Relaxed structures from a DFT study of N on As's site next to interstitial H in GaAs (F-43m)

They can include metastable forms, forms that only their symmetry keeps from distorting, and reference structures, such as a clean host or a free molecule. Many lattices were held, and may come from another functional. Learned potentials proposed many of the starting structures, and made any amorphous part.

A supercell with the defect (107 As, 108 Ga, 1 H and 1 N atoms, charge +1), relaxed in r2SCAN:
217
Lattice="0 0 -17.0037 17.0042 0 0 0 -17.0043 0" pbc="T T T"
Ga 11.338 -16.994 -16.994
Ga 0.011 -5.667 -16.995
Ga 11.363 -5.642 -16.967
Ga 14.182 -2.823 -16.992
As 1.42 -15.584 -15.587
As 7.089 -15.589 -15.593
As 12.755 -15.577 -15.584
As 4.251 -12.753 -15.593
As 9.926 -12.721 -15.619
As 15.587 -12.748 -15.588
As 1.415 -9.915 -15.593
As 7.089 -9.916 -15.59
As 12.747 -9.911 -15.594
As 4.284 -7.078 -15.62
As 9.922 -7.082 -15.592
As 15.58 -7.081 -15.594
As 7.093 -4.257 -15.595
As 1.427 -4.25 -15.584
As 12.772 -4.232 -15.562
As 4.256 -1.418 -15.588
As 9.923 -1.424 -15.594
As 15.595 -1.409 -15.579
Ga 14.171 -16.999 -14.164
Ga -0.002 -14.169 -14.172
Ga 5.666 -14.176 -14.179
Ga 11.335 -14.152 -14.18
Ga 2.828 -11.338 -14.179
Ga 8.505 -11.337 -14.179
Ga 14.166 -11.332 -14.175
Ga 5.668 -8.499 -14.179
Ga 11.335 -8.495 -14.172
Ga 16.997 -8.5 -14.177
Ga 2.853 -5.671 -14.182
Ga 8.51 -5.669 -14.172
Ga 14.18 -5.667 -14.159
Ga 0.006 -2.834 -14.164
Ga 5.672 -2.839 -14.175
Ga 11.338 -2.825 -14.159
Ga 2.835 -0.002 -14.172
Ga 8.504 -0.007 -14.177
As 4.251 -15.59 -12.756
As 9.924 -15.594 -12.76
As 15.587 -15.584 -12.75
As 1.414 -12.752 -12.756
As 7.085 -12.758 -12.765
As 12.751 -12.746 -12.752
As 4.246 -9.918 -12.765
As 9.919 -9.919 -12.758
As 15.581 -9.915 -12.755
As 1.409 -7.079 -12.761
As 7.085 -7.084 -12.758
As 12.754 -7.085 -12.752
As 4.256 -4.253 -12.753
As 9.919 -4.25 -12.753
As 1.42 -1.417 -12.751
As 7.089 -1.423 -12.755
As 15.59 -4.25 -12.743
As 12.754 -1.414 -12.743
Ga 8.494 -14.189 -11.354
Ga 5.654 -11.351 -11.357
Ga 2.815 -8.511 -11.355
Ga 2.827 -14.177 -11.343
Ga 14.166 -14.17 -11.336
Ga 11.336 -11.327 -11.336
Ga 16.995 -11.338 -11.342
Ga 8.498 -8.507 -11.35
Ga 14.168 -8.499 -11.33
Ga 5.677 -5.668 -11.337
Ga 11.341 -5.664 -11.341
Ga 16.993 -5.671 -11.317
Ga 2.834 -2.839 -11.336
Ga 8.506 -2.836 -11.331
Ga 14.169 -2.836 -11.325
Ga -0.002 -0.002 -11.335
Ga 5.666 -0.009 -11.342
Ga 11.334 -0.011 -11.317
As 1.414 -15.59 -9.919
As 7.085 -15.599 -9.924
As 12.751 -15.586 -9.913
As 4.244 -12.76 -9.926
As 9.925 -12.776 -9.941
As 15.581 -12.753 -9.919
As 1.405 -9.918 -9.924
As 7.074 -9.93 -9.941
As 12.749 -9.912 -9.908
As 4.227 -7.078 -9.944
As 9.917 -7.087 -9.932
As 15.554 -7.079 -9.886
As 1.417 -4.253 -9.914
As 7.091 -4.254 -9.909
As 12.746 -4.258 -9.906
As 4.251 -1.423 -9.919
As 9.926 -1.449 -9.887
As 15.586 -1.418 -9.914
Ga 8.47 -11.392 -8.558
Ga 5.611 -8.533 -8.559
Ga 5.654 -14.192 -8.517
Ga 11.336 -14.171 -8.492
Ga 16.995 -14.176 -8.504
Ga 2.813 -11.351 -8.516
Ga 14.171 -11.332 -8.498
Ga 11.339 -8.469 -8.508
Ga 16.996 -8.499 -8.502
Ga 2.833 -5.668 -8.493
Ga 8.536 -5.664 -8.509
Ga 5.672 -2.833 -8.498
Ga 16.999 -2.839 -8.498
Ga 2.828 -0.009 -8.504
Ga 8.505 -0.009 -8.502
Ga 14.165 -0.005 -8.498
Ga 14.116 -5.671 -8.446
Ga 11.334 -2.888 -8.446
As 4.246 -15.599 -7.085
As 9.919 -15.592 -7.085
As 15.581 -15.589 -7.081
As 1.405 -12.758 -7.085
As 7.074 -12.776 -7.097
As 12.749 -12.742 -7.078
As 9.938 -9.973 -7.138
As 4.229 -9.93 -7.097
As 15.584 -9.916 -7.082
As 1.412 -7.084 -7.085
As 7.03 -7.064 -7.14
As 4.261 -4.254 -7.079
As 15.579 -4.257 -7.077
As 1.415 -1.423 -7.081
As 7.089 -1.42 -7.082
As 12.747 -1.424 -7.077
As 12.667 -7.078 -6.983
As 9.928 -4.336 -6.984
Ga 8.129 -8.873 -6.042
Ga 2.816 -14.189 -5.676
Ga 8.498 -14.184 -5.672
Ga 14.168 -14.165 -5.664
Ga 5.612 -11.392 -5.701
Ga 16.996 -11.337 -5.665
Ga 2.82 -8.507 -5.673
Ga 14.163 -8.503 -5.668
Ga 17.002 -5.67 -5.661
Ga 2.84 -2.836 -5.664
Ga 8.502 -2.842 -5.669
Ga 14.161 -2.844 -5.667
Ga 5.668 -0.009 -5.665
Ga 11.335 -0.003 -5.66
Ga 16.997 -0.007 -5.666
Ga 11.34 -11.343 -5.632
Ga 5.661 -5.664 -5.634
Ga 11.254 -5.75 -5.397
H 9.585 -7.422 -4.585
As 7.086 -15.592 -4.251
As 12.754 -15.587 -4.251
As 9.918 -12.767 -4.252
As 1.413 -9.919 -4.251
As 4.238 -7.087 -4.253
As 1.417 -4.25 -4.251
As 1.41 -15.594 -4.246
As 4.229 -12.776 -4.246
As 15.555 -12.721 -4.245
As 7.033 -9.973 -4.232
As 12.669 -9.818 -4.243
As 15.582 -7.082 -4.248
As 7.186 -4.336 -4.243
As 12.758 -4.246 -4.202
As 4.283 -1.449 -4.245
As 9.922 -1.422 -4.248
As 15.58 -1.424 -4.247
N 10.179 -6.826 -3.991
Ga 11.255 -8.233 -2.915
Ga 8.773 -5.75 -2.916
Ga 14.18 -16.994 -2.832
Ga 5.678 -14.171 -2.835
Ga 11.342 -14.177 -2.829
Ga 16.994 -14.152 -2.836
Ga 2.834 -11.327 -2.835
Ga 8.538 -11.343 -2.83
Ga 14.118 -11.282 -2.836
Ga -0.002 -8.495 -2.835
Ga 5.663 -8.469 -2.831
Ga 2.829 -5.664 -2.83
Ga 14.207 -5.642 -2.808
Ga 5.724 -2.888 -2.836
Ga 0.011 -2.825 -2.832
Ga 11.363 -2.797 -2.807
Ga 2.854 -0.011 -2.836
Ga 8.51 -0.003 -2.835
As 9.927 -9.818 -1.501
As 7.187 -7.078 -1.503
As 4.257 -15.586 -1.42
As 9.92 -15.587 -1.416
As 15.591 -15.577 -1.416
As 1.418 -12.746 -1.42
As 7.092 -12.742 -1.421
As 12.747 -12.74 -1.424
As 4.262 -9.912 -1.421
As 15.58 -9.911 -1.423
As 1.418 -7.085 -1.416
As 12.758 -7.035 -1.412
As 4.264 -4.258 -1.424
As 9.969 -4.246 -1.412
As 15.612 -4.232 -1.398
As 1.427 -1.414 -1.416
As 7.093 -1.424 -1.423
As 12.773 -1.391 -1.398
Ga 11.334 -11.282 -0.052
Ga 5.724 -5.671 -0.054
Ga 0.006 -16.999 0.001
Ga 2.834 -14.17 -0.005
Ga 8.507 -14.165 -0.002
Ga 14.169 -14.159 -0.001
Ga 5.673 -11.332 0
Ga 17 -11.332 -0.005
Ga 2.84 -8.498 -0.002
Ga 8.502 -8.503 -0.007
Ga 14.161 -8.501 -0.009
Ga 2.845 -2.836 -0.002
Ga 8.503 -2.843 -0.009
Ga 5.672 -0.005 -0.005
